Relaxed structures from a DFT study of these cases:
- dicarbonyl(methylcyclopentadienyl)(nitrosyl)molybdenum adsorbed on amorphous TiO2 with 4.1 OH per nm²
- the reaction O-H* + Mo(MeCp)(CO)2(NO) → O-Mo(CO)2(NO)* + MeCpH (Mo(MeCp)(CO)2(NO) = dicarbonyl(methylcyclopentadienyl)(nitrosyl)molybdenum) on amorphous TiO2 with 4.1 OH per nm²
- the reaction Mo(MeCp)(CO)2(NO) → Mo(MeCp)(CO)(NO)* + CO (Mo(MeCp)(CO)2(NO) = dicarbonyl(methylcyclopentadienyl)(nitrosyl)molybdenum) on amorphous TiO2 with 4.1 OH per nm²
- the reaction Mo(MeCp)(CO)2(NO) → Mo(CO)2(NO)* + MeCp* (Mo(MeCp)(CO)2(NO) = dicarbonyl(methylcyclopentadienyl)(nitrosyl)molybdenum) on amorphous TiO2 with 4.1 OH per nm²

They can include metastable forms and reference structures, such as a clean host or a free molecule. Learned potentials proposed many of the starting structures, and made any amorphous part.

A slab (C8H13MoNO78Ti36), relaxed in r2SCAN+rVV10 with the first 47 atoms held:
137
Lattice="13 0 0 -6.5 11.2583 0 0 0 32.5" pbc="T T F"
O 7.145 3.862 6
O -3.152 5.491 6.403
O 4.19 3.112 6.476
O 3.922 0.177 6.751
Ti 8.773 4.061 6.781
O -2.293 8.465 6.923
O 9.6 2.466 7.042
Ti 5.65 3.967 7.07
Ti -2.344 6.75 7.476
Ti 3.905 1.723 7.724
O 5.365 5.664 7.66
Ti -2.189 10.043 7.885
O -0.652 6.258 7.987
Ti 9.406 1.253 8.396
O 8.118 4.448 8.43
O 4.618 8.38 8.356
O 4.009 11.092 8.418
O 5.609 2.754 8.466
O 7.615 0.843 8.588
O 2.293 1.978 8.579
O -0.467 9.516 8.633
O -3.709 9.711 8.83
Ti 5.281 6.845 9.042
O 4.681 0.531 9.054
O -3.212 6.684 9.059
O 7.301 7.459 9.077
O 1.489 4.777 9.332
O 6.505 10.214 9.358
Ti 4.756 9.804 9.48
Ti 6.247 1.338 9.596
Ti 8.244 5.801 9.605
Ti 0.102 5.889 9.558
Ti -5.104 9.102 9.731
O 9.808 2.031 9.946
O 3.756 6.204 9.909
Ti 1.299 1.832 10.098
Ti 0.307 9.35 10.187
O 2.165 9.78 10.227
O -0.526 1.768 10.281
O 6.402 5.481 10.282
O 0.693 7.411 10.531
Ti 2.87 4.807 10.566
O -1.097 5.112 10.661
O 4.293 3.589 10.766
O 5.373 8.192 10.752
O -0.17 11.157 10.923
O 1.778 0.325 10.963
O 6.779 2.568 11.083
Ti 10.988 1.431 11.197
O 8.898 5.032 11.152
O 1.805 3.082 11.343
O -1.398 8.986 11.26
O 4.39 10.731 11.274
Ti 5.809 4.256 11.442
O -4.393 8.769 11.434
Ti -2.458 4.96 11.836
Ti 2.667 10.125 11.95
O 10.704 3.062 12.148
O 1.967 5.515 12.101
O 8.773 0.721 12.155
Ti 1.505 7.298 12.289
Ti -2.829 8.583 12.334
O 4.683 5.595 12.355
Ti 5.063 7.512 12.361
O 3.127 8.143 12.362
O 0.931 9.342 12.403
O -2.47 6.766 12.525
Ti -0.741 10.388 12.65
Ti 2.154 0.094 12.733
Ti 7.454 1.826 12.683
O -2.698 10.619 12.744
O 6.78 6.994 13.017
O 11.935 1.202 13.09
Ti 1.87 3.403 13.207
O 6.321 3.905 13.322
O 5.454 9.012 13.436
O 6.27 0.72 13.482
O 2.156 1.658 13.601
O -5.58 10.356 13.634
O -2.227 4.757 13.793
O 0.45 6.88 13.797
Ti -1.455 3.025 13.88
O -1.182 9.08 13.921
Ti 5.418 10.821 13.907
O 0.268 3.693 13.963
H 0.282 5.937 13.961
Ti 7.306 8.377 14.021
O 3.493 10.538 14.017
O 8.378 2.613 14.126
O -3.805 8.188 14.068
O 3.247 4.043 14.224
Ti 4.774 4.973 14.18
Ti -2.956 6.445 14.43
O 4.365 6.715 14.64
Ti 7.468 4.164 15.049
O 8.493 5.621 15.01
H 7.062 0.394 15.063
O 1.342 9.028 15.198
Ti -0.351 8.237 15.336
O 10.804 2.429 15.384
O 7.848 0.394 15.639
O -1.702 6.87 15.57
Ti 2.677 10.101 15.61
O 5.846 4.665 15.684
O 6.674 8.182 15.71
O 5.778 11.097 15.677
Ti 9.06 1.906 15.803
Ti 4.962 7.589 16.136
H 6.244 10.359 16.103
H 0.566 1.824 16.34
H 2.874 3.221 16.353
O 3.884 8.981 16.444
O 8.146 3.223 16.535
O 0.947 6.85 16.565
H 10.822 0.339 16.77
O 9.85 0.386 16.81
O -0.886 9.196 16.779
C 1.094 2.182 17.211
C 2.321 2.903 17.225
N 0.812 5.823 17.162
H -1.723 9.025 17.22
H 5.37 5.656 17.412
O 4.948 6.513 17.585
O -2.429 4.27 18.004
C -1.284 4.311 18.056
Mo 0.703 4.323 18.136
H 11.621 1.402 18.451
C 0.702 1.942 18.566
C 2.685 3.133 18.579
H 12.702 0.087 18.906
H 3.566 3.651 18.927
C -0.484 1.158 19.023
C 1.681 2.537 19.397
C 0.619 5.385 19.807
H -0.697 1.344 20.076
H 1.663 2.538 20.478
O 0.611 5.984 20.785

A slab (C8H13MoNO78Ti36), relaxed in r2SCAN+rVV10 with the first 47 atoms held:
137
Lattice="13 0 0 -6.5 11.2583 0 0 0 32.5" pbc="T T F"
O 7.145 3.862 6
O -3.152 5.491 6.403
O 4.19 3.112 6.476
O 3.922 0.177 6.751
Ti 8.773 4.061 6.781
O -2.293 8.465 6.923
O 9.6 2.466 7.042
Ti 5.65 3.967 7.07
Ti -2.344 6.75 7.476
Ti 3.905 1.723 7.724
O 5.365 5.664 7.66
Ti -2.189 10.043 7.885
O -0.652 6.258 7.987
Ti 9.406 1.253 8.396
O 8.118 4.448 8.43
O 4.618 8.38 8.356
O 4.009 11.092 8.418
O 5.609 2.754 8.466
O 7.615 0.843 8.588
O 2.293 1.978 8.579
O -0.467 9.516 8.633
O -3.709 9.711 8.83
Ti 5.281 6.845 9.042
O 4.681 0.531 9.054
O -3.212 6.684 9.059
O 7.301 7.459 9.077
O 1.489 4.777 9.332
O 6.505 10.214 9.358
Ti 4.756 9.804 9.48
Ti 6.247 1.338 9.596
Ti 8.244 5.801 9.605
Ti 0.102 5.889 9.558
Ti -5.104 9.102 9.731
O 9.808 2.031 9.946
O 3.756 6.204 9.909
Ti 1.299 1.832 10.098
Ti 0.307 9.35 10.187
O 2.165 9.78 10.227
O -0.526 1.768 10.281
O 6.402 5.481 10.282
O 0.693 7.411 10.531
Ti 2.87 4.807 10.566
O -1.097 5.112 10.661
O 4.293 3.589 10.766
O 5.373 8.192 10.752
O -0.17 11.157 10.923
O 1.778 0.325 10.963
O 6.783 2.569 11.071
Ti 10.988 1.427 11.201
O 8.909 5.045 11.156
O 1.809 3.078 11.343
O -1.389 8.988 11.259
O 4.388 10.725 11.283
Ti 5.809 4.257 11.442
O -4.379 8.764 11.43
Ti -2.449 4.955 11.845
Ti 2.657 10.129 11.965
O 1.962 5.514 12.105
O 8.764 0.727 12.162
O 10.707 3.061 12.151
Ti 1.503 7.289 12.304
Ti -2.82 8.579 12.334
O 4.687 5.583 12.368
Ti 5.062 7.497 12.356
O 3.12 8.127 12.357
O 0.929 9.364 12.433
O -2.435 6.766 12.539
Ti -0.752 10.437 12.612
Ti 2.137 0.064 12.719
Ti 7.459 1.858 12.686
O -2.696 10.624 12.727
O 6.792 6.981 12.996
O 11.898 1.182 13.094
Ti 1.869 3.376 13.211
O 6.354 3.896 13.308
O 6.246 0.759 13.462
O 5.433 8.962 13.472
O 2.126 1.622 13.584
O -5.606 10.319 13.594
O -2.227 4.748 13.808
Ti -1.458 2.999 13.891
O 0.258 3.664 13.946
O 0.507 6.922 13.866
O -1.189 9.121 13.909
Ti 5.377 10.786 13.902
Ti 7.313 8.352 14.016
O 3.445 10.466 14.021
O 8.391 2.613 14.132
H 0.328 5.987 14.057
O -3.786 8.184 14.066
O 3.295 3.962 14.188
Ti 4.788 4.937 14.192
Ti -2.917 6.446 14.441
O 4.365 6.663 14.681
H 7.088 0.383 14.965
O 8.523 5.64 15.018
Ti 7.513 4.167 15.05
Ti -0.428 8.344 15.335
O 10.788 2.392 15.391
H 4.03 1.593 15.476
O 1.363 8.876 15.471
O 7.856 0.357 15.566
O -1.636 6.891 15.567
O 5.751 11.075 15.637
H -4.576 11.165 15.591
O 5.882 4.626 15.682
O 6.71 8.133 15.708
Ti 2.686 10.046 15.663
Ti 9.066 1.872 15.815
Ti 5.001 7.551 16.152
H 6.066 10.315 16.15
C 3.71 1.036 16.347
C 2.604 0.141 16.395
O 3.978 8.995 16.448
O 8.195 3.227 16.537
O 1.635 4.68 16.602
O -0.998 9.355 16.716
O 9.736 0.341 16.884
H -1.91 9.567 16.946
H 10.668 0.38 17.147
N 1.814 3.619 17.067
H 5.736 2.674 17.398
H 5.357 5.637 17.542
C 4.327 1.075 17.631
O 5.012 6.536 17.633
C -3.972 10.882 17.721
H 6.443 1.116 17.826
Mo 2.116 1.983 17.801
C 5.589 1.778 17.999
C 0.197 1.698 18.099
H -4.709 10.183 18.089
O 12.076 1.473 18.266
C 3.576 0.202 18.475
H 5.595 2.064 19.051
H 3.786 0.013 19.518
C 2.256 2.798 19.595
O 2.382 3.253 20.642

A slab (C8H13MoNO78Ti36), relaxed in r2SCAN+rVV10 with the first 47 atoms held:
137
Lattice="13 0 0 -6.5 11.2583 0 0 0 32.5" pbc="T T F"
O 7.145 3.862 6
O -3.152 5.491 6.403
O 4.19 3.112 6.476
O 3.922 0.177 6.751
Ti 8.773 4.061 6.781
O -2.293 8.465 6.923
O 9.6 2.466 7.042
Ti 5.65 3.967 7.07
Ti -2.344 6.75 7.476
Ti 3.905 1.723 7.724
O 5.365 5.664 7.66
Ti -2.189 10.043 7.885
O -0.652 6.258 7.987
Ti 9.406 1.253 8.396
O 8.118 4.448 8.43
O 4.618 8.38 8.356
O 4.009 11.092 8.418
O 5.609 2.754 8.466
O 7.615 0.843 8.588
O 2.293 1.978 8.579
O -0.467 9.516 8.633
O -3.709 9.711 8.83
Ti 5.281 6.845 9.042
O 4.681 0.531 9.054
O -3.212 6.684 9.059
O 7.301 7.459 9.077
O 1.489 4.777 9.332
O 6.505 10.214 9.358
Ti 4.756 9.804 9.48
Ti 6.247 1.338 9.596
Ti 8.244 5.801 9.605
Ti 0.102 5.889 9.558
Ti -5.104 9.102 9.731
O 9.808 2.031 9.946
O 3.756 6.204 9.909
Ti 1.299 1.832 10.098
Ti 0.307 9.35 10.187
O 2.165 9.78 10.227
O -0.526 1.768 10.281
O 6.402 5.481 10.282
O 0.693 7.411 10.531
Ti 2.87 4.807 10.566
O -1.097 5.112 10.661
O 4.293 3.589 10.766
O 5.373 8.192 10.752
O -0.17 11.157 10.923
O 1.778 0.325 10.963
O 6.782 2.566 11.08
Ti 10.986 1.422 11.199
O 8.901 5.037 11.154
O -1.397 8.987 11.239
O 1.807 3.078 11.35
O 4.387 10.722 11.275
Ti 5.81 4.256 11.444
O -4.389 8.775 11.435
Ti -2.452 4.951 11.834
Ti 2.663 10.123 11.955
O 10.698 3.057 12.15
O 1.957 5.521 12.097
O 8.783 0.724 12.161
Ti 1.504 7.295 12.303
Ti -2.819 8.581 12.325
O 4.682 5.592 12.352
Ti 5.066 7.511 12.364
O 3.119 8.141 12.356
O 0.928 9.362 12.428
O -2.45 6.765 12.519
Ti -0.754 10.435 12.605
Ti 2.139 0.074 12.732
Ti 7.469 1.839 12.685
O -2.699 10.631 12.72
O 6.788 6.985 12.993
O 11.902 1.181 13.09
Ti 1.881 3.374 13.219
O 6.329 3.905 13.326
O 6.278 0.725 13.456
O 5.448 8.983 13.471
O 2.17 1.631 13.604
O -5.601 10.342 13.634
O -2.176 4.764 13.785
Ti -1.453 3.003 13.879
O 0.509 6.922 13.868
O -1.217 9.09 13.866
Ti 5.404 10.803 13.934
O 0.276 3.643 13.979
H 0.261 5.993 13.999
Ti 7.312 8.351 14.025
O 3.471 10.492 14.048
O 8.38 2.609 14.136
O -3.789 8.168 14.063
O 3.256 4.037 14.219
Ti 4.779 4.979 14.175
Ti -2.914 6.444 14.426
O 4.323 6.711 14.627
O 8.557 5.592 14.991
H 7.025 0.403 15.126
Ti 7.478 4.173 15.058
Ti -0.458 8.352 15.314
O 10.788 2.435 15.388
O 1.31 8.91 15.469
O 7.851 0.368 15.638
O -1.634 6.88 15.565
O 5.192 1.972 15.748
O 5.896 4.792 15.67
O 6.704 8.042 15.689
Ti 2.671 10.056 15.659
O 5.814 11.15 15.667
Ti 9.053 1.889 15.805
Ti 4.979 7.551 16.127
H 6.584 10.702 16.061
H 2.201 4.401 16.384
O 3.938 8.981 16.43
C 4.314 1.892 16.489
H 0.151 2.658 16.528
O 8.162 3.221 16.543
O -1.103 9.364 16.675
O -4.576 10.347 16.683
H 10.829 0.313 16.786
O 9.855 0.354 16.802
H -2.037 9.365 16.91
N 2.342 0.118 17.107
C 0.807 2.945 17.337
C 1.887 3.86 17.263
H 5.353 5.663 17.47
O 4.883 6.501 17.598
Mo 2.8 1.734 17.753
H 12.434 0.741 18.475
C 2.485 3.941 18.552
C 0.716 2.453 18.675
H 3.31 4.581 18.826
C 4.069 0.986 19.088
C -0.327 1.521 19.199
H 11.749 2.067 19.41
C 1.762 3.065 19.414
O 4.767 0.561 19.894
H -0.003 1.04 20.121
H 1.96 2.904 20.464

A slab (C8H13MoNO78Ti36), relaxed in r2SCAN+rVV10 with the first 47 atoms held:
137
Lattice="13 0 0 -6.5 11.2583 0 0 0 32.5" pbc="T T F"
O 7.145 3.862 6
O -3.152 5.491 6.403
O 4.19 3.112 6.476
O 3.922 0.177 6.751
Ti 8.773 4.061 6.781
O -2.293 8.465 6.923
O 9.6 2.466 7.042
Ti 5.65 3.967 7.07
Ti -2.344 6.75 7.476
Ti 3.905 1.723 7.724
O 5.365 5.664 7.66
Ti -2.189 10.043 7.885
O -0.652 6.258 7.987
Ti 9.406 1.253 8.396
O 8.118 4.448 8.43
O 4.618 8.38 8.356
O 4.009 11.092 8.418
O 5.609 2.754 8.466
O 7.615 0.843 8.588
O 2.293 1.978 8.579
O -0.467 9.516 8.633
O -3.709 9.711 8.83
Ti 5.281 6.845 9.042
O 4.681 0.531 9.054
O -3.212 6.684 9.059
O 7.301 7.459 9.077
O 1.489 4.777 9.332
O 6.505 10.214 9.358
Ti 4.756 9.804 9.48
Ti 6.247 1.338 9.596
Ti 8.244 5.801 9.605
Ti 0.102 5.889 9.558
Ti -5.104 9.102 9.731
O 9.808 2.031 9.946
O 3.756 6.204 9.909
Ti 1.299 1.832 10.098
Ti 0.307 9.35 10.187
O 2.165 9.78 10.227
O -0.526 1.768 10.281
O 6.402 5.481 10.282
O 0.693 7.411 10.531
Ti 2.87 4.807 10.566
O -1.097 5.112 10.661
O 4.293 3.589 10.766
O 5.373 8.192 10.752
O -0.17 11.157 10.923
O 1.778 0.325 10.963
O 6.779 2.568 11.083
Ti 10.988 1.431 11.197
O 8.898 5.034 11.153
O 1.806 3.082 11.342
O -1.398 8.987 11.259
O 4.39 10.73 11.275
Ti 5.808 4.256 11.442
O -4.392 8.769 11.434
Ti -2.458 4.961 11.836
Ti 2.666 10.125 11.95
O 10.702 3.062 12.146
O 1.965 5.515 12.1
O 8.773 0.721 12.155
Ti 1.506 7.298 12.291
Ti -2.828 8.584 12.335
O 4.682 5.595 12.354
Ti 5.063 7.511 12.361
O 3.126 8.142 12.361
O 0.931 9.342 12.404
O -2.467 6.767 12.526
Ti -0.741 10.389 12.649
Ti 2.154 0.093 12.733
Ti 7.455 1.827 12.683
O -2.698 10.619 12.745
O 6.78 6.993 13.016
O 11.934 1.201 13.088
Ti 1.869 3.404 13.205
O 6.319 3.905 13.322
O 5.454 9.011 13.436
O 6.271 0.719 13.482
O 2.154 1.658 13.599
O -5.58 10.356 13.635
O -2.227 4.757 13.793
O 0.464 6.881 13.811
Ti -1.457 3.024 13.877
O -1.18 9.078 13.918
Ti 5.416 10.82 13.906
O 0.266 3.692 13.958
H 0.285 5.939 13.968
Ti 7.307 8.376 14.021
O 3.492 10.536 14.017
O 8.377 2.614 14.125
O -3.804 8.187 14.069
O 3.245 4.044 14.224
Ti 4.772 4.974 14.179
Ti -2.953 6.446 14.432
O 4.363 6.717 14.64
Ti 7.466 4.165 15.048
O 8.496 5.62 15.011
H 7.065 0.393 15.063
O 1.343 9.032 15.208
Ti -0.351 8.244 15.338
O 10.8 2.426 15.378
O 7.85 0.395 15.64
O -1.696 6.872 15.569
Ti 2.682 10.104 15.615
O 5.845 4.67 15.682
O 6.675 8.177 15.709
O 5.772 11.094 15.675
Ti 9.057 1.907 15.804
Ti 4.962 7.587 16.137
H 6.247 10.367 16.106
H 0.538 1.862 16.186
H 2.868 3.212 16.345
O 3.887 8.982 16.447
O 8.133 3.219 16.533
O 0.944 6.873 16.612
O 9.848 0.394 16.82
H 10.82 0.359 16.79
O -0.9 9.213 16.77
C 1.038 2.177 17.087
C 2.272 2.872 17.179
N 0.802 5.826 17.171
H -1.749 9.052 17.191
H 5.364 5.654 17.416
O 4.945 6.512 17.586
O -2.49 4.397 17.806
C -1.348 4.353 17.895
Mo 0.631 4.284 18.07
C 0.596 1.914 18.419
C 2.583 3.042 18.558
H -0.315 1.4 18.694
H 3.462 3.525 18.959
C 1.548 2.433 19.33
C 0.465 5.246 19.79
C 1.521 2.301 20.817
O 0.417 5.776 20.808
H 2.041 1.387 21.115
H 0.501 2.242 21.196
H 2.022 3.139 21.302

A slab (C8H13MoNO78Ti36), relaxed in r2SCAN+rVV10 with the first 47 atoms held:
137
Lattice="13 0 0 -6.5 11.2583 0 0 0 32.5" pbc="T T F"
O 7.145 3.862 6
O -3.152 5.491 6.403
O 4.19 3.112 6.476
O 3.922 0.177 6.751
Ti 8.773 4.061 6.781
O -2.293 8.465 6.923
O 9.6 2.466 7.042
Ti 5.65 3.967 7.07
Ti -2.344 6.75 7.476
Ti 3.905 1.723 7.724
O 5.365 5.664 7.66
Ti -2.189 10.043 7.885
O -0.652 6.258 7.987
Ti 9.406 1.253 8.396
O 8.118 4.448 8.43
O 4.618 8.38 8.356
O 4.009 11.092 8.418
O 5.609 2.754 8.466
O 7.615 0.843 8.588
O 2.293 1.978 8.579
O -0.467 9.516 8.633
O -3.709 9.711 8.83
Ti 5.281 6.845 9.042
O 4.681 0.531 9.054
O -3.212 6.684 9.059
O 7.301 7.459 9.077
O 1.489 4.777 9.332
O 6.505 10.214 9.358
Ti 4.756 9.804 9.48
Ti 6.247 1.338 9.596
Ti 8.244 5.801 9.605
Ti 0.102 5.889 9.558
Ti -5.104 9.102 9.731
O 9.808 2.031 9.946
O 3.756 6.204 9.909
Ti 1.299 1.832 10.098
Ti 0.307 9.35 10.187
O 2.165 9.78 10.227
O -0.526 1.768 10.281
O 6.402 5.481 10.282
O 0.693 7.411 10.531
Ti 2.87 4.807 10.566
O -1.097 5.112 10.661
O 4.293 3.589 10.766
O 5.373 8.192 10.752
O -0.17 11.157 10.923
O 1.778 0.325 10.963
O 6.78 2.569 11.078
Ti 10.987 1.425 11.196
O 8.901 5.041 11.156
O 1.815 3.08 11.339
O -1.388 8.984 11.259
O 4.386 10.727 11.272
Ti 5.807 4.258 11.447
O -4.392 8.763 11.432
Ti -2.453 4.957 11.837
Ti 2.663 10.129 11.957
O 10.691 3.058 12.146
O 1.962 5.518 12.1
O 8.767 0.723 12.162
Ti 1.504 7.295 12.297
Ti -2.827 8.583 12.324
O 4.682 5.589 12.368
Ti 5.064 7.506 12.359
O 3.123 8.134 12.36
O 0.932 9.355 12.424
O -2.448 6.769 12.522
Ti -0.745 10.418 12.628
Ti 2.151 0.082 12.73
Ti 7.453 1.843 12.688
O -2.695 10.614 12.728
O 6.786 6.983 13.004
O 11.907 1.184 13.088
Ti 1.885 3.388 13.208
O 6.327 3.891 13.322
O 6.257 0.739 13.472
O 5.454 8.99 13.451
O 2.177 1.643 13.588
O -5.588 10.345 13.625
O -2.203 4.76 13.793
O 0.478 6.904 13.84
Ti -1.464 3.005 13.871
O 0.262 3.654 13.918
O -1.174 9.115 13.927
Ti 5.413 10.805 13.916
H 0.256 5.97 13.984
Ti 7.315 8.364 14.011
O 3.48 10.496 14.019
O 8.382 2.612 14.132
O -3.788 8.188 14.056
O 3.238 4.048 14.242
Ti 4.774 4.963 14.195
Ti -2.93 6.45 14.424
O 4.348 6.7 14.666
O 8.531 5.624 15.008
H 7.063 0.378 15.053
Ti 7.49 4.174 15.055
Ti -0.395 8.297 15.337
O 10.793 2.424 15.384
O 1.372 8.912 15.371
O 7.861 0.363 15.609
O -1.675 6.897 15.568
Ti 2.696 10.066 15.633
O 5.889 4.718 15.674
O 6.715 8.141 15.7
O 5.781 11.111 15.667
Ti 9.06 1.888 15.804
H 2.025 5.922 16
Ti 5.004 7.565 16.147
H 6.272 10.417 16.133
H 0.298 3.861 16.302
O 3.945 8.982 16.442
O 8.182 3.23 16.539
C 1.232 5.853 16.731
H 10.807 0.341 16.847
O 9.835 0.364 16.82
O -0.935 9.292 16.751
C 0.321 4.761 16.895
H -1.823 9.264 17.119
H 5.293 5.648 17.578
O 4.951 6.552 17.629
O 4.048 3.186 17.724
C 0.907 6.828 17.715
H 10.379 4.529 17.791
H 1.432 7.755 17.888
C -0.571 5.07 17.956
H -1.56 3.186 18.217
C 3.167 3.79 18.156
C -1.742 4.249 18.38
C -0.198 6.338 18.473
Mo 1.676 4.889 18.828
H -0.69 6.856 19.282
H -1.98 4.403 19.432
C 1.102 3.394 19.981
N 2.732 5.594 20.128
O 0.703 2.531 20.631
O 3.403 6.101 20.937

A slab (C8H13MoNO78Ti36), relaxed in r2SCAN+rVV10 with the first 47 atoms held:
137
Lattice="13 0 0 -6.5 11.2583 0 0 0 32.5" pbc="T T F"
O 7.145 3.862 6
O -3.152 5.491 6.403
O 4.19 3.112 6.476
O 3.922 0.177 6.751
Ti 8.773 4.061 6.781
O -2.293 8.465 6.923
O 9.6 2.466 7.042
Ti 5.65 3.967 7.07
Ti -2.344 6.75 7.476
Ti 3.905 1.723 7.724
O 5.365 5.664 7.66
Ti -2.189 10.043 7.885
O -0.652 6.258 7.987
Ti 9.406 1.253 8.396
O 8.118 4.448 8.43
O 4.618 8.38 8.356
O 4.009 11.092 8.418
O 5.609 2.754 8.466
O 7.615 0.843 8.588
O 2.293 1.978 8.579
O -0.467 9.516 8.633
O -3.709 9.711 8.83
Ti 5.281 6.845 9.042
O 4.681 0.531 9.054
O -3.212 6.684 9.059
O 7.301 7.459 9.077
O 1.489 4.777 9.332
O 6.505 10.214 9.358
Ti 4.756 9.804 9.48
Ti 6.247 1.338 9.596
Ti 8.244 5.801 9.605
Ti 0.102 5.889 9.558
Ti -5.104 9.102 9.731
O 9.808 2.031 9.946
O 3.756 6.204 9.909
Ti 1.299 1.832 10.098
Ti 0.307 9.35 10.187
O 2.165 9.78 10.227
O -0.526 1.768 10.281
O 6.402 5.481 10.282
O 0.693 7.411 10.531
Ti 2.87 4.807 10.566
O -1.097 5.112 10.661
O 4.293 3.589 10.766
O 5.373 8.192 10.752
O -0.17 11.157 10.923
O 1.778 0.325 10.963
O 6.788 2.578 11.062
Ti 10.991 1.422 11.195
O 8.899 5.038 11.153
O 1.8 3.095 11.326
O -1.363 8.976 11.335
O 4.388 10.723 11.269
Ti 5.809 4.26 11.445
O -4.425 8.743 11.435
Ti -2.454 4.942 11.831
Ti 2.667 10.14 11.955
O 10.696 3.048 12.149
O 1.962 5.515 12.109
O 8.766 0.714 12.172
Ti 1.525 7.309 12.292
Ti -2.877 8.566 12.311
O 4.697 5.602 12.363
Ti 5.096 7.513 12.372
O 3.137 8.135 12.362
O 0.945 9.345 12.435
O -2.446 6.764 12.516
Ti 2.159 0.091 12.734
Ti 7.448 1.859 12.677
Ti -0.744 10.408 12.657
O -2.701 10.563 12.76
O 6.825 6.986 12.984
O 11.941 1.188 13.076
Ti 1.869 3.436 13.196
O 6.338 3.888 13.309
O 6.226 0.784 13.444
O 2.153 1.673 13.534
O 5.501 8.984 13.474
O -5.561 10.365 13.656
O -2.191 4.753 13.772
O 0.486 6.9 13.849
Ti -1.447 2.997 13.877
H 0.207 5.973 13.935
Ti 5.441 10.825 13.942
O 0.27 3.683 13.964
Ti 7.336 8.357 14.016
O 3.544 10.509 14.037
O 8.38 2.608 14.126
O -3.738 8.2 14.054
O 3.256 4.041 14.215
Ti 4.787 4.973 14.192
O -1.029 9.322 14.153
Ti -2.91 6.43 14.421
O 4.391 6.705 14.667
H 7.098 0.337 14.974
O 8.553 5.596 15.012
H 4.398 1.681 15.114
Ti 7.496 4.154 15.064
Ti -0.27 8.226 15.349
O 10.772 2.439 15.371
O 1.503 8.798 15.389
O 7.887 0.312 15.543
O -1.609 6.841 15.517
O 5.88 4.675 15.67
O 6.796 8.017 15.688
Ti 2.754 10.032 15.653
O 5.867 11.224 15.662
Ti 9.055 1.857 15.793
H -2.388 10.367 15.849
H 0.284 0.084 15.945
C 3.759 1.313 15.902
Ti 5.069 7.554 16.16
C -2.906 11.209 16.282
O 4.079 9.033 16.404
O 8.153 3.177 16.539
C 2.891 2.093 16.711
H 2.786 3.166 16.668
O 9.861 0.353 16.803
H 10.832 0.337 16.855
O -0.688 8.855 16.999
C -3.867 11.135 17.33
H -5.339 9.578 17.479
C 2.203 1.221 17.589
H -1.313 8.437 17.597
O 4.969 6.613 17.671
H 5.334 5.739 17.867
H -3.709 9.064 17.86
C -4.41 9.893 17.963
Mo 4.529 1.105 18.133
N 6.18 0.364 18.318
H 1.482 1.516 18.338
O 0.738 11.145 18.443
C 5.255 2.88 18.555
O 5.659 3.942 18.758
H -4.617 10.038 19.023
C 4.148 0.804 20.047
O 3.877 0.596 21.145
